Relaxed structures: Fm-3m Ca(100) on I4/mmm Ca4P2O(001)

5 cells of Ca(100) on 4 of Ca4P2O(001), with [031] along [010]; the film is strained by +2.1% and +2.1% in the plane and −3.4% along its normal. The learned potential PET-MAD placed the film on the substrate, for up to three pairs of terminations. DFT then relaxed up to 6 Å on each side of the interface, with the rest of the substrate held and the rest of the film rigid, and the same atoms of each slab alone.

The interface (Ca73O12P24), relaxed in r2SCAN+rVV10:
109
Lattice="8.9659 0 0 0 8.9659 0 0 0 48" pbc="T T F"
Ca 0.003 0.005 7.221
Ca 4.485 0.005 7.221
Ca 0.003 4.488 7.221
Ca 4.485 4.488 7.221
P 2.236 2.239 7.67
P 6.719 2.239 7.67
P 2.236 6.722 7.67
P 6.719 6.722 7.67
Ca 4.48 2.241 9.734
Ca 8.963 2.241 9.734
O -0.001 4.481 9.69
Ca 2.239 4.482 9.731
O 4.482 4.481 9.69
Ca 6.722 4.482 9.731
Ca 4.48 6.724 9.734
Ca 8.963 6.724 9.734
O -0.001 8.964 9.69
Ca 2.239 8.965 9.731
O 4.482 8.964 9.69
Ca 6.722 8.965 9.731
P 2.241 2.241 11.791
P 6.724 2.241 11.791
P 2.241 6.724 11.791
P 6.724 6.724 11.791
Ca 0 0 12.35
Ca 4.483 0 12.35
Ca 0 4.483 12.35
Ca 4.483 4.483 12.35
Ca 2.241 2.241 14.654
Ca 6.724 2.241 14.654
Ca 2.241 6.724 14.654
Ca 6.724 6.724 14.654
P 0 0 15.213
P 4.483 0 15.213
P 0 4.483 15.213
P 4.483 4.483 15.213
Ca 2.241 0 17.254
Ca 6.724 0 17.254
Ca 0 2.241 17.254
O 2.241 2.241 17.254
Ca 4.483 2.241 17.254
O 6.724 2.241 17.254
Ca 2.241 4.483 17.254
Ca 6.724 4.483 17.254
Ca 0 6.724 17.254
O 2.241 6.724 17.254
Ca 4.483 6.724 17.254
O 6.724 6.724 17.254
P 0 0 19.295
P 4.483 0 19.295
P 0 4.483 19.295
P 4.483 4.483 19.295
Ca 2.241 2.241 19.854
Ca 6.724 2.241 19.854
Ca 2.241 6.724 19.854
Ca 6.724 6.724 19.854
Ca 0 0 22.158
Ca 4.483 0 22.158
Ca 0 4.483 22.158
Ca 4.483 4.483 22.158
P 2.241 2.241 22.717
P 6.724 2.241 22.717
P 2.241 6.724 22.717
P 6.724 6.724 22.717
Ca 4.49 2.242 24.748
Ca 2.242 4.476 24.75
Ca 6.723 4.49 24.749
O 0 0 24.79
O 4.483 0 24.807
Ca 6.729 0.002 24.771
Ca 0.003 2.236 24.773
O 0 4.483 24.808
O 4.482 4.483 24.765
Ca 4.476 6.723 24.751
Ca 8.963 6.729 24.772
Ca 2.237 8.963 24.773
P 2.288 2.224 26.817
P 6.741 2.288 26.815
P 2.224 6.677 26.816
P 6.678 6.742 26.816
Ca 4.486 0.003 27.3
Ca 4.481 4.479 27.298
Ca 8.964 4.485 27.301
Ca -0.001 8.964 27.409
Ca 2.781 2.084 29.732
Ca 6.872 2.778 29.729
Ca 2.096 6.186 29.728
Ca 6.177 6.873 29.73
Ca 8.959 8.96 31.111
Ca 4.478 4.478 32.416
Ca 6.03 0.868 32.736
Ca 0.872 2.915 32.744
Ca 8.084 6.033 32.74
Ca 2.912 8.08 32.749
Ca 3.579 1.785 35.327
Ca 7.166 3.578 35.327
Ca 1.786 5.371 35.327
Ca 5.372 7.165 35.327
Ca 8.959 8.958 35.327
Ca 6.27 0.883 38.004
Ca 0.89 2.676 38.004
Ca 4.476 4.47 38.004
Ca 8.063 6.263 38.004
Ca 2.683 8.056 38.004
Ca 3.582 1.776 40.627
Ca 7.169 3.569 40.627
Ca 1.789 5.362 40.627
Ca 5.375 7.155 40.627
Ca 8.962 8.949 40.627

The strained slab of Fm-3m Ca(100) alone (Ca25), relaxed in r2SCAN+rVV10:
25
Lattice="8.9659 0 0 0 8.9659 0 0 0 24" pbc="T T F"
Ca 3.565 1.77 6.719
Ca 7.172 3.574 6.731
Ca 1.791 5.358 6.733
Ca 5.368 7.158 6.724
Ca 8.954 8.934 6.729
Ca 6.259 0.889 9.32
Ca 0.885 2.67 9.326
Ca 4.473 4.468 9.327
Ca 8.052 6.261 9.332
Ca 2.672 8.056 9.325
Ca 3.575 1.783 11.981
Ca 7.161 3.576 11.981
Ca 1.781 5.37 11.981
Ca 5.368 7.163 11.981
Ca 8.954 8.956 11.981
Ca 6.265 0.882 14.658
Ca 0.885 2.675 14.658
Ca 4.472 4.468 14.658
Ca 8.058 6.261 14.658
Ca 2.679 8.054 14.658
Ca 3.578 1.774 17.281
Ca 7.164 3.567 17.281
Ca 1.784 5.361 17.281
Ca 5.371 7.154 17.281
Ca 8.957 8.947 17.281
